Relaxed crystal structures

YSc3O6 (Ia-3), relaxed in r2SCAN+rVV10:
{"group": "Ia-3", "cell": {"a": 10.01}, "sites": [["Y", "8a", 0, 0, 0], ["Sc", "24d", 0.2805, 0, 0.25], ["O", "48e", 0.1022, 0.1484, 0.6318]]}

Y3Sc2Al3O12 (Ia-3d), relaxed in r2SCAN+rVV10:
{"group": "Ia-3d", "cell": {"a": 12.303}, "sites": [["Y", "24c", 0.125, 0, 0.25], ["Sc", "16a", 0, 0, 0], ["Al", "24d", 0.375, 0, 0.25], ["O", "96h", 0.0315, 0.0572, 0.6567]]}

SrYScTe4 (P2/m), relaxed in r2SCAN+rVV10:
{"group": "P2/m", "cell": {"a": 7.324, "b": 4.351, "c": 7.895, "beta": 107.87}, "sites": [["Sr", "1a", 0, 0, 0], ["Y", "1f", 0, 0.5, 0.5], ["Sc", "1g", 0.5, 0, 0.5], ["Te", "2m", 0.2576, 0, 0.729], ["Te", "2n", 0.2764, 0.5, 0.2731]]}

SrYScTe4 (Pnma), relaxed in r2SCAN+rVV10:
{"group": "Pnma", "cell": {"a": 13.369, "b": 4.313, "c": 15.713}, "sites": [["Sr", "4c", 0.7622, 0.25, 0.6676], ["Sc", "4c", 0.4214, 0.25, 0.0936], ["Y", "4c", 0.4384, 0.25, 0.613], ["Te", "4c", 0.2143, 0.25, 0.1664], ["Te", "4c", 0.1252, 0.25, 0.4716], ["Te", "4c", 0.5265, 0.25, 0.7911], ["Te", "4c", 0.4042, 0.25, 0.4215]]}

LaY3Sc4O12 (Pm), relaxed in r2SCAN+rVV10:
{"group": "Pm", "cell": {"a": 5.472, "b": 7.929, "c": 5.731, "beta": 90.02}, "sites": [["La", "1a", -0.0029, 0, -0.0028], ["Y", "1a", 0.4645, 0, 0.5077], ["Y", "1b", 0.5024, 0.5, 0.3871], ["Y", "1b", 0.9659, 0.5, 0.8797], ["Sc", "2c", 0.4832, 0.2551, 0.9463], ["Sc", "2c", 0.9869, 0.2537, 0.4435], ["O", "1a", 0.5816, 0, 0.8939], ["O", "1a", 0.8591, 0, 0.4123], ["O", "1b", 0.1144, 0.5, 0.4995], ["O", "1b", 0.3538, 0.5, 0.0059], ["O", "2c", 0.1839, 0.195, 0.7434], ["O", "2c", 0.3012, 0.1892, 0.2582], ["O", "2c", 0.6835, 0.3201, 0.6447], ["O", "2c", 0.7944, 0.3176, 0.1387]]}

YCu2ScTe4 (P3m1), relaxed in r2SCAN+rVV10:
{"group": "P3m1", "cell": {"a": 4.259, "c": 13.566}, "sites": [["Y", "1a", 0, 0, 0], ["Sc", "1a", 0, 0, 0.4982], ["Cu", "1c", "2/3", "1/3", 0.1938], ["Cu", "1c", "2/3", "1/3", 0.6824], ["Te", "1b", "1/3", "2/3", 0.1415], ["Te", "1c", "2/3", "1/3", 0.3839], ["Te", "1b", "1/3", "2/3", 0.6273], ["Te", "1c", "2/3", "1/3", 0.8725]]}

YCu2ScTe4 (P2/m), relaxed in PBE0:
{"group": "P2/m", "cell": {"a": 6.922, "b": 4.281, "c": 7.456, "beta": 91.98}, "sites": [["Y", "1a", 0, 0, 0], ["Cu", "2m", 0.3824, 0, 0.3465], ["Sc", "1f", 0, 0.5, 0.5], ["Te", "2m", 0.2398, 0, 0.6681], ["Te", "2n", 0.2537, 0.5, 0.1813]]}

YSc(BO3)2 (R-3), relaxed in r2SCAN+rVV10:
{"group": "R-3", "cell": {"a": 4.864, "c": 15.852}, "sites": [["Y", "3a", 0, 0, 0], ["Sc", "3b", 0, 0, 0.5], ["B", "6c", 0, 0, 0.245], ["O", "18f", 0.0195, 0.2923, 0.2463]]}

SrYScO4 (Pnma), relaxed in r2SCAN+rVV10:
{"group": "Pnma", "cell": {"a": 9.725, "b": 3.293, "c": 11.64}, "sites": [["Sr", "4c", 0.7505, 0.25, 0.65], ["Sc", "4c", 0.4311, 0.25, 0.1073], ["Y", "4c", 0.4136, 0.25, 0.6116], ["O", "4c", 0.2275, 0.25, 0.1727], ["O", "4c", 0.122, 0.25, 0.4853], ["O", "4c", 0.5079, 0.25, 0.7923], ["O", "4c", 0.4273, 0.25, 0.4203]]}
